Relaxed surfaces of YZrGa3 (Cmcm)

Miller indices refer to the conventional cell with roughly a = 4.0 Å, b = 25.1 Å, c = 4.1 Å. A slab's termination, or an adsorbate's site, needn't be the most stable one. Unless it was free, the lattice is the bulk crystal's, which may come from another functional.

A (010) slab with GaYZr beyond the crystal's formula (Ga10Y4Zr4), relaxed in r2SCAN:
18
Lattice="4.025 0 0 0 4.019 0 0 0 36.4274" pbc="T T F"
Y 0 3.014 7.955
Ga 2.013 1.005 8.666
Ga 2.013 3.014 10.291
Zr 0 1.005 10.891
Zr 2.013 3.014 13.078
Ga 0 1.005 13.688
Ga 0 3.014 15.151
Y 2.013 1.005 16.33
Ga 0 3.014 17.584
Ga 0 1.005 18.844
Y 2.013 3.014 20.097
Ga 0 1.005 21.277
Ga 0 3.014 22.739
Zr 2.013 1.005 23.349
Zr 0 3.014 25.536
Ga 2.013 1.005 26.136
Ga 2.013 3.014 27.761
Y 0 1.005 28.473

A (010) slab with Ga2Y2 beyond the crystal's formula (Ga8Y4Zr2), relaxed in r2SCAN:
14
Lattice="4.025 0 0 0 4.019 0 0 0 31.4846" pbc="T T F"
Y 0 1.005 7.998
Ga 2.013 3.014 8.693
Ga 2.013 1.005 10.146
Y 0 3.014 11.352
Ga 2.013 1.005 12.585
Ga 2.013 3.014 14.038
Zr 0 1.005 14.667
Zr 2.013 3.014 16.818
Ga 0 1.005 17.447
Ga 0 3.014 18.9
Y 2.013 1.005 20.133
Ga 0 3.014 21.338
Ga 0 1.005 22.791
Y 2.013 3.014 23.487
